Relaxed structures: LaYO3/BaZrO3 on LaYO3(001)

Each layer is strained to the substrate's lattice, and an alloy is one ordered cell. In a superlattice, the layers' middles were held while the interfaces relaxed.

Bulk BaZrO3, strained in its (001) plane, started from a⁻a⁻c⁻ tilts (BaZrO3), relaxed in r2SCAN:
{"group": "C2/c", "cell": {"a": 10.298, "b": 6.0, "c": 6.0, "beta": 125.62}, "sites": [["Ba", "4e", 0, 0.2499, 0.75], ["O", "4e", 0, 0.2497, 0.25], ["O", "8f", 0.2499, 0.4995, 0.7504], ["Zr", "4d", 0.25, 0.25, 0.5]]}

A superlattice of the two layers (11 Ba, 13 La, 72 O, 13 Y and 11 Zr atoms), relaxed in r2SCAN:
120
Lattice="6 0 0 0 6 0 0 0 50.6607" pbc="T T T"
O 4.186 1.065 0.147
O 4.942 4.159 0.14
O 0.209 0.02 2.05
O 2.784 3.02 2.139
Ba 0.016 2.95 2.163
Ba 2.982 5.959 2.169
O 4.523 1.499 4.112
O 4.483 4.506 4.114
Zr 2.989 2.977 4.183
Zr 0.016 5.976 4.181
O 1.535 1.44 4.284
O 1.458 4.452 4.288
O 3.057 2.998 6.289
Ba 5.994 2.987 6.288
Ba 3.008 5.987 6.289
O 5.936 5.998 6.275
Zr 0 0 8.371
O 1.5 1.5 8.367
O 4.5 1.5 8.375
Zr 3 3 8.371
O 1.5 4.5 8.367
O 4.5 4.5 8.375
Ba 0 2.999 10.464
O 2.995 2.999 10.464
O 0.005 5.999 10.464
Ba 3 5.999 10.464
Zr 0 0 12.557
O 1.5 1.5 12.56
O 4.5 1.5 12.553
Zr 3 3 12.557
O 1.5 4.5 12.56
O 4.5 4.5 12.553
Ba 3 0.001 14.649
O 5.995 0.001 14.649
Ba 0 3.001 14.649
O 3.005 3.001 14.649
Zr 0.012 0.002 16.743
O 1.5 1.493 16.686
Zr 2.978 3.007 16.743
O 1.488 4.492 16.667
O 4.504 1.509 16.812
O 4.49 4.503 16.801
Ba 2.995 0.024 18.825
O 2.802 3.003 18.837
Ba 5.984 3.014 18.799
O 0.17 5.96 18.838
O 4.501 1.49 20.684
O 4.513 4.486 20.759
Zr 5.985 0.041 20.934
Zr 3.024 3.052 20.931
O 1.521 1.478 21.121
O 1.583 4.583 21.176
O 3.322 2.703 22.942
O 5.464 5.989 22.949
La 3.075 0.247 22.997
Ba 0.007 3.111 22.993
O 2.012 5.002 24.567
O 1.081 1.942 24.908
Y 2.957 3.021 25.179
Y 0.09 5.992 25.169
O 4.147 1.139 25.511
O 4.839 4.185 25.675
La 5.963 2.734 27.215
La 3.134 5.757 27.196
O 0.795 0.309 27.285
O 2.242 3.411 27.279
O 4.222 1.219 28.704
O 4.828 4.204 28.761
Y 0.013 0.007 29.387
Y 3.031 3.024 29.39
O 1.21 1.83 29.987
O 1.817 4.819 30.027
La 2.913 0.274 31.53
O 3.796 2.648 31.517
La 0.106 3.277 31.512
O 5.217 5.655 31.519
O 1.162 1.844 33.07
O 1.838 4.844 33.07
Y 0 0 33.651
Y 3 3 33.651
O 4.162 1.156 34.233
O 4.838 4.156 34.233
O 0.775 0.351 35.778
La 5.922 2.732 35.778
O 2.225 3.351 35.778
La 3.078 5.732 35.778
O 4.162 1.156 37.322
O 4.838 4.156 37.322
Y 0 0 37.904
Y 3 3 37.904
O 1.162 1.844 38.485
O 1.838 4.844 38.485
La 2.922 0.268 40.03
O 3.775 2.649 40.03
La 0.078 3.268 40.03
O 5.225 5.649 40.03
O 1.166 1.843 41.571
O 1.829 4.841 41.566
Y 0.009 0.007 42.158
Y 2.99 3.008 42.157
O 4.183 1.183 42.75
O 4.812 4.187 42.762
O 0.803 0.37 44.285
La 5.894 2.737 44.285
O 2.203 3.368 44.278
La 3.109 5.741 44.287
O 4.205 1.19 45.805
O 4.835 4.182 45.845
Y 0.037 0.009 46.404
Y 2.979 3.007 46.395
O 1.847 4.845 47.032
O 1.196 1.824 47.06
O 3.739 2.686 48.482
La 2.919 0.285 48.59
La 0.044 3.262 48.586
O 5.322 5.732 48.553
O 1.185 1.675 50.168
O 1.691 4.801 50.151
Zr 5.911 0.001 50.594
Y 3.053 3.03 50.598
